Relaxed structures: amorphous SiO2/HfO2 with an oxide layer of 75% B and 25% V

Each slab has the added oxide between SiO2 below and HfO2 above. Learned potentials melted, quenched and relaxed it. DFT then relaxed only its middle, for up to 12 steps.

A slab (B6Hf24O110Si24V2), relaxed in r2SCAN:
166
Lattice="10.5 0 0 0 10.5 0 0 0 29" pbc="T T F"
O 2.996 5.014 5.106
O 5.246 6.572 5.447
O 5.366 3.873 5.507
Si 4.455 5.193 5.809
O 7.318 8.254 6.042
O 0.257 4.085 6.071
O 7.016 1.911 6.246
Si 1.819 4.564 6.174
O 10.146 8.079 6.396
Si 5.887 7.631 6.532
O 3.101 0.407 6.627
O 2.465 3.141 6.695
Si 5.922 2.995 6.767
O 1.563 6.036 6.837
O 4.772 8.794 6.785
Si 8.675 8.676 6.879
O 8.685 10.321 6.928
O 2.119 8.527 7.214
Si 8.118 1.306 7.28
Si 0.922 7.451 7.276
Si 3.167 1.871 7.375
O 9.255 2.443 7.391
Si 3.418 9.474 7.36
O 4.739 2.2 7.523
Si 10.026 3.853 7.524
O 4.248 5.209 7.467
O 6.521 4.073 7.858
O 9.201 5.213 7.925
O 6.17 6.789 7.905
O 8.483 7.932 8.305
Si 5.619 5.339 8.377
O 7.323 1.287 8.695
O 0.644 3.569 8.678
O 2.486 1.594 8.831
Si 9.276 6.598 8.823
O 0.328 7.123 8.77
O 3.622 9.763 8.963
Si 1.306 2.568 9.709
O 1.101 9.823 9.797
O 8.995 10.129 9.93
Si 2.576 10.412 9.937
Si 7.533 0.348 9.994
O 5.505 5.318 9.962
O 6.292 9.811 10.037
O 0.189 1.593 10.283
O 8.811 6.502 10.358
Si 10.374 0.018 10.673
O 2.14 3.299 10.842
O 7.59 1.26 11.295
O 3.008 0.276 11.368
O 4.808 7.901 11.423
Si 5.894 5.06 11.534
Si 5.902 9.087 11.455
O 6.397 3.536 11.605
Si 8.195 7.044 11.786
O 7.367 8.457 11.848
O 7.128 5.902 12.124
O 10.449 10.214 12.218
Si 7.368 2.468 12.325
Si 2.326 2.979 12.446
O 4.622 5.522 12.414
O 5.229 10.26 12.364
O 3.698 2.201 12.653
O 8.849 3.012 12.719
Si 4.28 7.089 12.774
Si 3.87 0.573 12.9
O 1 2.126 12.938
O 9.401 7.136 12.864
O 2.682 7.34 12.87
O 2.274 4.374 13.217
O 6.588 1.928 13.59
Si 10.118 2.709 13.685
B 1.691 7.257 13.802
O 2.658 10.459 13.856
B 1.254 4.854 13.982
O 4.98 7.691 14.081
O 0.882 8.306 14.106
Hf 0.666 10.322 14.135
B 6.078 0.853 14.229
O 0.099 4.16 14.208
O 4.716 0.828 14.445
O 1.364 6.107 14.461
O 9.834 1.402 14.607
V 9.309 7.754 14.581
O 7.684 7.634 14.705
O 6.824 10.348 14.722
O 9.436 9.461 15.057
Hf 5.981 8.416 15.691
O 2.883 2.486 15.79
O 7.704 2.41 15.906
O 9.773 6.768 15.916
Hf 3.287 0.568 16.026
Hf 8.319 0.534 16.066
O 1.34 10.452 16.246
O 9.766 3.372 16.562
B 3.192 3.531 16.647
O 4.585 9.496 16.608
B 8.393 3.299 16.676
O 4.478 3.832 16.968
O 5.949 6.918 16.97
O 7.248 9.576 17.058
O 2.141 4.191 17.243
O 1.597 7.212 17.316
V 0.059 6.973 17.515
O 7.772 4.03 17.646
O 9.226 0.999 17.806
O 4.001 1.078 17.832
Hf 0.486 3.544 18.042
O 9.896 8.519 18.109
O 6.505 1.595 18.22
B 6.205 6.814 18.3
Hf 0.517 10.386 18.311
O 10.256 5.46 18.363
Hf 5.628 10.249 18.391
Hf 5.661 3.488 18.512
O 1.317 1.815 18.627
O 6.327 5.594 18.962
O 6.436 7.981 19.017
O 1.987 10.023 19.417
Hf 3.071 1.237 19.636
Hf 8.137 1.545 19.584
Hf 8.325 4.897 19.557
Hf 8.328 8.654 19.613
O 9.69 3.274 19.794
O 7.153 10.299 19.82
O 4.312 2.996 19.884
O 7.128 3.287 20.039
O 8.963 6.778 20.016
O 9.683 10.296 20.002
O 4.525 10.368 20.044
O 3.17 1.505 21.692
O 8.421 1.505 21.681
O 3.171 4.984 21.69
O 8.422 4.982 21.682
O 3.184 8.494 21.687
O 8.435 8.494 21.677
O 0.451 1.496 21.887
O 5.699 1.496 21.886
O 0.451 4.989 21.888
O 5.7 4.989 21.886
O 0.462 8.492 21.878
O 5.71 8.493 21.875
Hf 4.583 3.243 22.178
Hf 9.835 3.241 22.171
Hf 4.595 6.742 22.169
Hf 9.847 6.74 22.164
Hf 4.595 10.243 22.17
Hf 9.847 10.242 22.162
Hf 1.925 1.493 23.278
Hf 7.178 1.494 23.27
Hf 1.926 4.989 23.277
Hf 7.178 4.989 23.27
Hf 1.933 8.491 23.271
Hf 7.184 8.492 23.262
O 8.472 3.243 23.65
O 3.229 6.741 23.641
O 8.479 6.741 23.633
O 3.229 10.245 23.642
O 8.48 10.245 23.631
O 0.777 3.241 23.701
O 3.221 3.244 23.659
O 6.03 3.243 23.699
O 0.788 6.745 23.695
O 6.039 6.747 23.691
O 0.787 10.239 23.694
O 6.04 10.24 23.692

A slab (B6Hf24O110Si24V2), relaxed in r2SCAN:
166
Lattice="10.5 0 0 0 10.5 0 0 0 29" pbc="T T F"
O 10.183 8.895 5.149
O 0.717 1.18 5.372
O 9.416 6.224 5.42
O 10.373 3.712 5.498
O 7.665 4.291 5.77
Si 0.645 10.102 5.844
O 4.187 0.811 5.867
O 5.076 3.48 5.912
Si 9.2 7.764 5.915
O 2.51 2.918 6.049
O 7.568 8.087 5.969
O 2.205 9.547 6
Si 9.216 4.729 6.074
Si 0.905 2.618 6.175
O 4.89 8.663 6.322
Si 3.995 2.358 6.441
Si 6.223 4.49 6.518
O 5.842 6.102 6.479
Si 3.746 9.859 6.54
Si 6.169 7.696 6.778
O 10.27 10.38 7.177
O 9.73 7.758 7.45
O 9.373 4.705 7.704
O 0.59 2.769 7.795
O 6.368 3.982 8.045
O 4.166 2.169 8.061
Si 9.988 9.17 8.191
O 3.679 10.112 8.161
O 6.127 0.39 8.342
O 6.428 7.874 8.401
Si 10.389 3.931 8.716
Si 4.596 0.791 8.823
O 0.977 9.071 8.811
O 8.571 9.499 8.868
Si 7.478 0.132 9.217
O 8.366 1.469 9.187
O 0.875 5.056 9.281
Si 6.355 4.256 9.619
O 6.99 5.707 9.775
Si 6.688 7.264 9.89
O 2.421 6.829 10.022
O 9.815 3.297 10.11
Si 1.658 8.301 10.078
O 4.89 4.046 10.218
O 4.18 1.413 10.297
Si 8.535 2.405 10.492
O 7.227 3.313 10.573
Si 1.783 5.383 10.574
O 6.833 10.382 10.685
O 5.354 7.409 10.815
O 7.914 7.83 10.796
Si 3.905 2.969 10.915
O 2.571 3.963 10.871
O 0.296 8.077 10.934
O 2.676 9.247 10.936
O 8.475 1.519 11.863
O 1.062 5.852 11.989
Si 7.338 0.361 12.16
Si 5.271 7.195 12.416
Si 0.486 7.351 12.372
Si 8.095 8.013 12.406
O 4.155 2.602 12.474
Si 2.92 9.14 12.554
O 4.73 5.685 12.791
O 8.082 9.583 12.821
O 6.02 0.79 12.979
O 9.467 7.336 12.952
O 4.199 8.228 12.983
O 3.339 0.114 13.087
O 6.757 7.318 13.066
O 1.602 8.31 13.124
Si 4.488 1.262 13.361
B 3.873 5.154 13.63
O 3.09 4.663 14.422
O 4.477 1.658 14.915
O 9.731 7.035 15.693
O 8.153 2.28 15.973
O 10.45 2.437 16.111
O 1.084 8.595 16.066
B 10.348 8.077 16.332
B 9.246 3.041 16.375
O 2.54 6.801 16.499
B 7.02 1.823 16.571
B 2.291 8.216 16.591
O 2.107 1.737 16.671
O 6.602 0.577 16.782
Hf 3.978 2.132 16.751
B 0.959 2.352 17.022
O 9.172 4.238 17.033
Hf 8.22 6.816 16.981
O 6.914 8.232 17.027
O 6.103 2.842 17.064
O 3.211 9.059 17.089
O 3.481 4.085 17.164
O 9.582 8.574 17.386
O 6.626 5.506 17.64
V 2.866 5.595 17.684
O 0.79 2.89 18.289
Hf 6.737 9.693 18.294
V 6.568 4 18.357
O 4.27 1.056 18.491
O 4.054 6.317 18.588
O 8.539 0.533 18.729
O 1.402 5.538 18.731
O 8.974 6.21 18.695
O 1.362 8.354 18.82
O 1.286 0.343 18.99
Hf 10.075 4.432 18.999
Hf 3.042 9.659 19.033
O 7.992 3.498 19.246
Hf 10.132 9.577 19.18
O 5.134 8.924 19.308
O 5.366 3.754 19.482
O 7.985 8.743 19.577
Hf 8.427 1.697 20.336
Hf 1.321 1.885 20.317
O 2.897 3.031 20.319
Hf 4.537 1.947 20.363
Hf 1.421 7.04 20.373
Hf 4.682 7.121 20.395
O 10.101 3.026 20.47
Hf 8.471 7.07 20.466
O 3.044 8.353 20.612
O 6.514 1.047 20.675
O 10.198 8.238 20.681
O 3.125 0.516 20.836
O 10.139 5.691 20.811
O 6.573 6.275 20.766
O 10.021 0.485 20.871
O 3.11 5.894 20.932
O 1.325 1.767 22.508
O 4.824 1.764 22.508
O 8.331 1.769 22.509
O 1.323 7.016 22.506
O 4.828 7.013 22.504
O 8.335 7.019 22.507
O 1.321 4.489 22.704
O 4.824 4.486 22.701
O 8.325 4.489 22.701
O 1.326 9.739 22.707
O 4.825 9.736 22.701
O 8.327 9.739 22.706
Hf 3.074 0.353 22.993
Hf 6.574 0.351 22.993
Hf 10.076 0.354 22.994
Hf 3.072 5.601 22.986
Hf 6.573 5.601 22.988
Hf 10.074 5.606 22.99
Hf 1.321 3.016 24.093
Hf 4.822 3.015 24.093
Hf 8.325 3.018 24.093
Hf 1.325 8.265 24.093
Hf 4.825 8.263 24.091
Hf 8.328 8.267 24.095
O 3.073 1.719 24.466
O 6.571 1.72 24.464
O 10.075 1.724 24.466
O 3.073 4.161 24.514
O 6.573 4.162 24.515
O 10.071 4.167 24.52
O 3.076 6.968 24.46
O 6.576 6.97 24.46
O 10.075 6.972 24.467
O 3.077 9.409 24.518
O 6.573 9.411 24.519
O 10.077 9.415 24.523

A slab (B6Hf24O110Si24V2), relaxed in r2SCAN:
166
Lattice="10.5 0 0 0 10.5 0 0 0 29" pbc="T T F"
O 1.71 0.561 5.18
O 2.025 3.406 5.307
O 8.828 3.955 5.618
O 2.77 6.049 5.569
O 9.518 6.581 5.559
O 4.935 7.755 5.683
O 2.35 8.626 5.687
O 10.242 9.147 5.653
Si 1.447 2 5.901
O 10.325 1.927 6.023
Si 1.227 9.735 6.023
O 7.623 1.511 6.128
Si 3.375 7.465 6.138
O 7.717 8.217 6.234
Si 2.111 4.739 6.283
Si 9.323 7.994 6.342
Si 8.882 2.516 6.395
Si 9.522 5.212 6.402
Si 6.15 8.318 6.654
O 5.924 9.937 6.746
O 0.576 4.932 6.782
Si 6.875 0.625 7.294
O 2.175 1.933 7.358
O 3.033 4.495 7.579
O 1.116 10.161 7.613
O 8.635 5.38 7.77
O 3.365 7.484 7.763
O 9.944 7.774 7.848
O 8.842 2.826 7.993
O 5.944 7.46 8.034
O 8.086 10.448 8.139
O 5.98 1.523 8.287
Si 1.67 0.915 8.51
Si 8.258 4.146 8.745
Si 4.543 7.228 8.853
O 6.67 3.954 8.968
O 0.16 1.258 9.14
Si 3.373 4.431 9.171
Si 9.231 0.417 9.302
Si 5.78 2.68 9.399
O 4.241 3.099 9.419
O 4.311 5.724 9.408
Si 10.017 8.013 9.435
O 2.775 0.651 9.619
O 9.654 9.496 9.896
O 8.877 7.066 10.035
O 0.977 7.779 10.141
O 8.914 4.417 10.193
O 4.545 8.12 10.188
O 2.188 4.324 10.31
O 8.412 1.162 10.461
O 6.188 2.312 10.923
Si 8.626 5.805 10.983
Si 2.72 0.636 11.253
O 7.071 5.926 11.371
Si 1.434 8.371 11.602
O 1.649 9.982 11.64
Si 7.404 1.526 11.65
Si 4.382 7.609 11.734
O 4.18 0.279 11.806
O 2.347 2.102 11.779
Si 1.928 3.667 11.805
O 4.862 6.122 12.132
O 2.808 7.669 12.063
O 0.341 3.623 12.221
O 9.694 5.946 12.177
B 6.112 5.586 12.274
O 6.737 0.284 12.444
O 5.303 8.576 12.632
O 8.269 2.399 12.711
O 0.298 8.014 12.7
Si 5.281 10.177 12.817
B 9.846 7.078 12.929
O 2.663 4.488 12.967
O 6.42 4.75 13.286
V 9.784 2.929 13.442
O 8.93 7.243 13.92
O 0.171 1.727 14.146
B 3.235 5.039 14.101
B 5.742 4.362 14.437
O 4.934 10.472 14.358
O 4.401 4.51 14.582
O 9.44 3.829 14.843
O 2.625 6.043 14.797
O 6.513 3.847 15.414
O 3.296 9.06 15.474
B 4.398 9.828 15.476
V 9.133 7.627 15.612
O 0.24 8.088 15.79
O 8.043 8.889 15.826
O 8.569 1.321 15.985
Hf 2.276 7.42 16.159
Hf 10.402 2.188 16.264
O 8.723 6.157 16.46
Hf 8.02 4.268 16.594
O 5.165 10.103 16.607
Hf 7.271 0.107 16.734
O 1.043 3.785 16.84
O 0.816 0.717 17.088
O 1.031 6.429 17.588
O 3.482 7.259 17.671
O 9.219 3.025 17.772
O 6.359 1.487 17.979
Si 1.268 4.86 18.027
O 6.894 4.422 18.143
O 3.246 1.602 18.399
O 6.797 7.241 18.405
O 7.444 9.541 18.366
Hf 4.717 0.276 18.598
B 6.581 8.527 18.723
O 2.64 4.495 18.814
Hf 1.365 0.188 18.856
O 0.218 9.064 19.023
O 3.01 9.629 19.126
O 0.127 4.869 19.216
O 5.368 8.934 19.303
Hf 10.437 7.202 19.548
Hf 3.576 7.673 19.587
Hf 6.804 2.619 19.656
Hf 6.817 5.729 19.697
Hf 3.512 3.05 19.793
Hf 9.834 3.1 19.869
O 5.255 3.937 19.944
O 1.224 1.763 20.103
O 5.098 1.397 20.246
O 8.524 1.558 20.178
O 8.18 4.099 20.208
O 8.615 6.67 20.227
O 1.742 6.882 20.248
O 5.015 6.504 20.289
O 3.291 2.718 21.888
O 6.791 2.726 21.893
O 10.285 2.722 21.882
O 3.3 7.967 21.883
O 6.806 7.974 21.887
O 10.29 7.968 21.878
O 3.298 0.191 22.075
O 6.796 0.195 22.082
O 10.293 0.195 22.072
O 3.296 5.439 22.084
O 6.795 5.446 22.09
O 10.295 5.44 22.079
Hf 1.544 1.307 22.361
Hf 5.046 1.31 22.373
Hf 8.544 1.314 22.367
Hf 1.545 6.553 22.365
Hf 5.046 6.558 22.372
Hf 8.548 6.561 22.369
Hf 3.292 3.969 23.475
Hf 6.793 3.975 23.48
Hf 10.291 3.97 23.471
Hf 3.297 9.221 23.466
Hf 6.801 9.223 23.472
Hf 10.296 9.222 23.462
O 1.536 2.673 23.836
O 5.039 2.676 23.849
O 8.544 2.68 23.845
O 1.546 7.925 23.831
O 5.051 7.926 23.842
O 8.556 7.93 23.844
O 1.543 5.116 23.899
O 5.04 5.119 23.904
O 8.545 5.124 23.9
O 1.547 10.367 23.886
O 5.046 10.367 23.896
O 8.549 10.373 23.893

A slab (B6Hf24O110Si24V2), relaxed in r2SCAN:
166
Lattice="10.5 0 0 0 10.5 0 0 0 29" pbc="T T F"
O 8.546 9.016 5.229
O 9.991 1.163 5.426
O 8.214 6.169 5.459
O 1.482 3.083 5.855
O 9.409 3.753 5.872
Si 7.879 7.685 5.993
Si 9.007 10.452 5.981
O 6.736 4.058 6.055
O 2.165 5.665 6.138
O 6.249 7.796 6.148
O 7.59 0.715 6.198
Si 10.462 2.546 6.216
Si 8.198 4.75 6.302
O 3.49 7.952 6.442
O 4.088 3.887 6.476
Si 2.477 4.132 6.623
O 5.176 10.099 6.664
Si 4.969 8.501 6.886
Si 2.273 7.023 7.036
Si 5.566 3.624 7.104
O 0.841 7.789 7.086
Si 6.334 0.602 7.216
O 9.816 9.944 7.306
O 5.664 2.043 7.416
O 8.616 7.689 7.431
O 10.492 2.224 7.798
Si 10.016 8.405 7.807
O 8.33 4.993 7.919
O 2.137 4.033 8.208
O 5.89 4.426 8.503
O 4.992 8.235 8.475
O 6.987 0.029 8.581
O 2.608 6.528 8.561
Si 7.31 4.896 9.183
Si 0.583 1.764 9.286
Si 3.668 7.642 9.305
O 10.134 8.188 9.379
O 0.94 0.202 9.482
O 2.617 8.811 9.629
Si 2.216 3.906 9.78
O 2.046 2.303 9.852
O 7.655 3.474 9.899
O 7.386 6.099 10.246
Si 7.003 10.484 10.23
O 10.038 2.352 10.395
O 0.937 4.55 10.517
O 3.517 4.492 10.517
O 4.325 6.968 10.607
Si 1.772 9.805 10.587
O 8.32 9.639 10.681
B 6.916 2.777 10.798
Si 9.63 8.68 10.831
O 7.133 1.441 10.893
O 5.576 9.942 10.868
Si 10.352 3.653 11.335
Si 3.682 5.787 11.493
O 0.51 9.268 11.484
O 6.027 3.444 11.6
O 9.165 4.695 11.585
Si 8.314 6.05 11.6
O 2.958 10.319 11.591
O 9.185 7.39 11.691
Si 4.524 10.393 12.05
O 2.329 6.381 12.153
O 4.745 1.456 12.442
O 4.653 5.273 12.67
O 0.343 3.122 12.775
V 4.655 3.143 12.766
O 2.891 3.223 12.968
O 7.418 5.916 12.951
O 4.843 9.614 13.423
Si 2.046 6.466 13.76
Si 1.513 3.432 13.861
B 7.936 5.367 14.118
O 0.903 7.57 14.06
O 5.141 3.345 14.32
O 1.5 5.016 14.258
O 9.27 5.33 14.348
Hf 5.235 6.093 14.49
O 3.397 6.835 14.537
O 6.17 7.761 14.638
Si 5.735 9.305 14.764
O 7.079 10.227 14.833
O 7.014 4.99 15.009
O 1.339 2.615 15.213
B 0.377 7.763 15.3
O 7.546 2.424 15.514
B 9.894 5.374 15.559
V 7.976 0.849 15.929
O 0.344 8.927 15.937
O 9.656 0.989 16.047
O 10.414 6.607 15.995
O 4.796 9.449 16.081
Hf 6.009 3.511 16.269
O 4.994 5.358 16.372
O 10 4.444 16.525
O 5.17 1.763 16.71
Hf 0.415 2.429 17.026
B 4.286 8.974 17.234
O 7.444 0.499 17.483
O 1.944 7.274 17.707
O 7.399 7.276 17.733
O 1.475 0.896 17.807
O 7.029 4.298 17.792
Hf 0.82 9.268 17.827
O 3.162 9.495 17.841
O 1.603 4.022 17.919
B 4.769 1.977 17.98
Hf 0.504 5.824 18.022
O 4.756 7.885 17.963
Hf 5.91 6.08 18.11
O 4.497 3.313 18.288
O 9.456 2.544 18.531
O 10.176 7.722 18.518
O 4.621 1.018 18.929
O 9.889 10.206 18.85
O 9.522 5.482 19.288
O 4.271 5.803 19.337
Hf 3.102 7.494 19.274
Hf 8.242 0.528 19.36
Hf 2.792 0.557 19.36
Hf 8.245 3.906 19.351
Hf 2.994 4.12 19.381
Hf 8.408 7.475 19.376
O 1.793 5.84 19.823
O 2.12 2.348 19.943
O 7.2 2.259 19.939
O 7.045 5.841 19.889
O 1.906 9.222 19.877
O 7.386 9.254 19.873
O 3.087 0.529 21.522
O 8.339 0.531 21.531
O 3.086 4.033 21.524
O 8.336 4.034 21.531
O 3.088 7.531 21.522
O 8.339 7.53 21.529
O 0.56 0.536 21.722
O 5.812 0.538 21.721
O 0.558 4.035 21.719
O 5.811 4.037 21.722
O 0.561 7.535 21.721
O 5.812 7.537 21.724
Hf 1.674 2.287 22.006
Hf 6.926 2.287 22.014
Hf 1.675 5.785 22.007
Hf 6.926 5.786 22.015
Hf 1.676 9.285 22.007
Hf 6.927 9.287 22.015
Hf 4.338 0.535 23.107
Hf 9.591 0.535 23.114
Hf 4.339 4.035 23.108
Hf 9.591 4.035 23.113
Hf 4.339 7.535 23.109
Hf 9.591 7.535 23.113
O 0.237 2.287 23.535
O 3.044 2.284 23.477
O 5.485 2.286 23.535
O 8.296 2.287 23.486
O 0.239 5.784 23.533
O 3.046 5.787 23.479
O 5.486 5.785 23.536
O 8.296 5.787 23.489
O 0.238 9.287 23.534
O 3.046 9.283 23.48
O 5.485 9.288 23.535
O 8.297 9.283 23.488

A slab (B6Hf24O110Si24V2), relaxed in r2SCAN:
166
Lattice="10.5 0 0 0 10.5 0 0 0 29" pbc="T T F"
O 1.194 2.421 5.208
O 9.444 0.815 5.568
O 3.773 2.955 5.633
O 1.853 4.984 5.591
O 1.628 7.661 5.686
O 5.391 8.342 5.842
Si 2.246 3.444 5.926
O 3.962 6.274 5.912
O 7.312 9.922 5.867
O 5.031 0.62 5.982
Si 0.433 1.247 6.03
O 1.341 10.381 5.987
O 9.752 8.802 6.157
Si 2.404 6.354 6.281
O 6.418 5.698 6.413
Si 0.856 8.887 6.425
Si 8.786 10.09 6.42
Si 4.861 2.137 6.541
Si 5.823 9.786 6.456
O 6.269 3.005 6.553
Si 5.295 6.881 6.556
Si 6.443 4.4 7.405
O 0.125 1.775 7.534
O 2.088 3.343 7.525
O 2.34 6.485 7.91
O 1.108 8.76 8.022
O 8.699 10.322 8.035
O 4.353 1.982 8.092
O 5.719 9.681 8.085
O 5.27 7.155 8.158
O 5.158 4.375 8.401
O 7.704 4.504 8.436
Si 0.986 2.712 8.514
Si 1.553 7.498 8.924
Si 5.941 8.342 9.013
Si 4.429 3.184 9.23
O 0.121 3.906 9.161
O 7.537 8.193 9.195
Si 8.353 9.595 9.445
O 1.57 1.631 9.561
O 0.434 6.584 9.591
O 3.158 3.863 10.023
Si 7.808 4.663 10.028
O 2.521 8.029 10.131
Si 0.132 5.136 10.222
O 9.657 9.237 10.322
O 5.115 8.519 10.376
O 7.332 10.479 10.381
O 5.241 2.609 10.511
O 6.557 5.596 10.541
O 7.732 3.179 10.68
O 9.106 5.333 10.671
O 3.281 10.478 10.747
Si 3.627 8.906 10.922
Si 2.003 0.962 10.968
O 1.125 4.685 11.404
Si 2.47 3.787 11.524
Si 6.431 2.838 11.573
O 0.865 0.107 11.675
Si 10.068 9.687 11.839
O 2.31 2.229 11.91
Si 7.314 0.14 12.01
Si 6.165 5.676 12.107
O 8.853 0.093 12.426
O 6.626 1.523 12.449
O 4.627 6.159 12.502
O 3.891 8.591 12.516
O 6.225 4.119 12.578
O 3.215 4.334 12.829
O 6.853 6.967 12.796
O 10.329 8.458 12.827
O 6.416 9.504 12.778
V 5.475 8.108 13.183
B 4.077 5.169 13.411
Si 0.094 8.649 14.458
O 4.562 5.1 14.646
O 1.586 9.189 14.621
O 5.314 8.024 14.839
O 9.558 9.825 14.934
B 5.487 4.126 15.143
O 5.096 2.839 15.25
O 10.393 7.216 15.162
O 9.343 5.048 15.341
O 7.419 0.319 15.425
B 8.271 9.75 15.43
O 6.709 4.572 15.459
O 4.313 0.097 15.568
O 1.399 1.259 15.59
B 9.712 6.239 15.808
O 7.917 8.531 15.934
O 1.737 4.064 16.008
Hf 2.486 10.083 16.128
Hf 5.815 1.236 16.177
O 3.386 8.027 16.206
B 4.723 8.169 16.154
V 0.771 2.676 16.254
O 9.611 2.78 16.644
Hf 8.079 4.435 16.885
O 9.251 6.416 17.168
O 5.531 8.317 17.238
O 6.871 2.802 17.486
O 1.039 9.253 17.487
Hf 7.713 7.826 17.74
O 6.857 5.975 17.788
O 1.355 2.537 17.909
Hf 2.432 4.432 17.944
O 1.263 6.173 17.856
O 3.791 5.953 18.004
O 5.128 0.926 18.059
O 3.366 9.697 18.14
Hf 2.655 7.746 18.217
O 7.326 9.871 18.258
O 3.965 3.441 18.644
O 9.294 4.33 18.866
B 7.819 0.39 18.977
O 9.141 0.776 18.99
Hf 5.159 9.521 19.035
Hf 5.662 2.655 19.104
Hf 10.292 6.147 19.146
O 9.282 8.009 19.105
Hf 5.409 6.165 19.224
Hf 0.146 9.626 19.203
Hf 10.392 2.591 19.298
O 4.081 7.83 19.62
O 6.56 7.846 19.635
O 1.242 4.341 19.694
O 1.059 0.873 19.771
O 6.885 1.002 19.798
O 6.381 4.433 19.794
O 1.259 7.918 19.76
O 0.082 2.639 21.362
O 5.332 2.638 21.363
O 0.081 6.141 21.361
O 5.331 6.141 21.362
O 0.081 9.641 21.36
O 5.33 9.638 21.361
O 2.61 2.632 21.558
O 7.859 2.633 21.559
O 2.609 6.13 21.558
O 7.86 6.131 21.56
O 2.609 9.632 21.558
O 7.859 9.632 21.557
Hf 1.496 0.882 21.847
Hf 6.746 0.881 21.846
Hf 1.497 4.382 21.846
Hf 6.747 4.383 21.847
Hf 1.497 7.882 21.844
Hf 6.747 7.882 21.846
Hf 4.082 2.631 22.948
Hf 9.333 2.632 22.948
Hf 4.082 6.131 22.947
Hf 9.333 6.132 22.946
Hf 4.082 9.63 22.946
Hf 9.332 9.632 22.947
O 0.128 0.887 23.32
O 5.378 0.883 23.318
O 0.128 4.387 23.316
O 5.377 4.386 23.319
O 0.128 7.887 23.317
O 5.377 7.886 23.319
O 2.937 0.881 23.372
O 8.187 0.882 23.37
O 2.936 4.381 23.372
O 8.187 4.382 23.375
O 2.937 7.88 23.37
O 8.188 7.882 23.372

A slab (B6Hf24O110Si24V2), relaxed in r2SCAN:
166
Lattice="10.5 0 0 0 10.5 0 0 0 29" pbc="T T F"
O 4.05 3.231 5.242
O 6.595 4.036 5.315
O 1.349 4.02 5.495
O 7.47 6.649 5.505
O 6.12 1.372 5.652
O 3.249 5.728 5.725
O 5.039 7.69 5.66
Si 5.555 2.891 5.827
O 9.084 4.483 5.913
O 6.96 9.418 5.862
Si 2.902 4.169 5.975
Si 7.578 5.099 6.079
Si 6.583 7.89 6.141
O 8.576 0.774 6.333
Si 0.034 3.964 6.479
Si 3.808 7.034 6.489
Si 7.029 0.372 6.588
O 2.605 8.134 6.599
O 0.534 10.145 6.831
O 0.008 2.388 6.867
Si 9.966 0.881 7.143
O 5.448 2.96 7.433
Si 1.488 8.949 7.485
O 2.979 3.756 7.566
O 6.995 5.216 7.614
O 0.316 5.029 7.671
O 6.71 7.757 7.766
O 4.504 6.445 7.863
O 0.514 7.755 8.041
O 6.599 0.377 8.212
Si 6.077 6.374 8.333
Si 4.164 3.02 8.39
O 2.411 9.719 8.57
O 9.461 0.794 8.673
Si 0.559 6.25 8.681
O 3.743 1.508 8.799
O 1.324 1.548 9.273
O 2.044 6.288 9.327
Si 2.589 0.575 9.432
Si 6.516 0.195 9.803
Si 10.315 1.617 9.784
O 9.995 3.197 9.844
O 4.683 3.735 9.756
O 10.035 5.836 9.9
O 6.041 6.274 9.971
O 5.322 9.662 10.173
O 6.11 1.611 10.456
O 7.84 10.143 10.563
Si 10.428 4.467 10.725
Si 2.147 6.132 10.938
O 2.649 0.194 10.988
Si 5.482 2.983 10.961
O 10.096 0.92 11.199
O 1.49 4.641 11.184
O 3.684 6.262 11.314
Si 5.265 6.56 11.392
B 5.158 9.293 11.492
O 6.771 3.772 11.573
O 1.227 7.248 11.688
Si 8.935 10.413 11.741
O 5.527 8.058 11.879
O 9.616 4.279 12.108
O 9.698 9.03 12.089
O 4.406 2.957 12.166
O 4.641 10.13 12.429
Si 3.101 0.105 12.543
Si 10.478 7.72 12.632
O 5.722 5.745 12.729
O 9.338 6.574 12.711
B 9.06 5.282 12.84
O 8.232 0.743 12.928
Si 6.558 4.437 13.07
O 2.958 1.515 13.312
B 3.706 2.633 13.288
O 2.193 9.598 13.379
O 8.063 4.815 13.658
Hf 8.191 2.377 14.024
O 6.322 3.249 14.113
O 0.502 7.892 14.139
O 3.658 3.468 14.389
Si 1.288 9.21 14.686
O 9.871 2.566 14.924
O 0.162 10.338 14.986
O 5.125 0.468 15.165
O 7.83 1.312 15.677
O 2.139 8.953 16.006
O 6.988 9.133 16.023
V 6.405 0.21 16.076
V 3.14 3.419 16.063
Hf 9.912 1.079 16.262
O 2.154 4.759 16.26
O 2.268 1.913 16.375
O 8.588 4.656 16.817
O 4.373 3.542 17.204
B 2.225 0.899 17.309
B 8.691 3.531 17.515
O 0.964 0.424 17.626
O 8.909 10.4 17.692
O 3.284 0.212 17.81
O 6.064 0.213 17.819
O 9.84 2.816 17.803
O 0.819 7.181 17.779
O 3.376 7.162 17.913
O 6.132 7.196 17.877
O 8.599 7.27 17.878
Hf 2.088 8.793 18.004
Hf 7.325 8.898 18.133
O 7.48 3.229 18.188
Hf 2.032 5.633 18.15
Hf 7.359 5.601 18.186
O 2.115 3.606 18.692
B 7.218 2.299 19.209
O 5.672 5.155 19.27
Hf 9.962 0.1 19.438
Hf 4.651 0.178 19.412
Hf 4.251 3.589 19.387
Hf 4.759 7.147 19.39
Hf 9.923 7.192 19.362
O 5.906 2.123 19.526
O 0.62 8.965 19.469
Hf 0.326 3.383 19.601
O 0.543 5.456 19.55
O 5.858 8.953 19.617
O 8.285 1.722 19.844
O 8.441 5.563 19.829
O 3.348 8.946 19.765
O 3.475 1.801 19.947
O 3.297 5.476 19.855
O 8.574 8.935 19.865
O 0.649 1.581 20.031
O 4.454 0.126 21.525
O 9.703 0.126 21.518
O 4.452 3.622 21.526
O 9.701 3.623 21.52
O 4.449 7.12 21.519
O 9.699 7.121 21.514
O 1.924 0.125 21.719
O 7.171 0.121 21.716
O 1.921 3.623 21.72
O 7.171 3.62 21.718
O 1.918 7.123 21.709
O 7.169 7.122 21.708
Hf 3.038 1.875 22.01
Hf 8.287 1.872 22.003
Hf 3.035 5.374 22.003
Hf 8.285 5.372 21.997
Hf 3.035 8.872 22.001
Hf 8.285 8.871 21.995
Hf 0.449 0.121 23.106
Hf 5.7 0.119 23.11
Hf 0.446 3.622 23.108
Hf 5.699 3.621 23.111
Hf 0.446 7.122 23.1
Hf 5.698 7.12 23.103
O 1.592 1.873 23.533
O 4.401 1.875 23.489
O 6.844 1.869 23.529
O 9.65 1.874 23.48
O 1.591 5.375 23.527
O 4.4 5.375 23.481
O 6.843 5.373 23.525
O 9.648 5.377 23.476
O 1.593 8.869 23.525
O 4.401 8.87 23.476
O 6.845 8.868 23.525
O 9.65 8.873 23.471
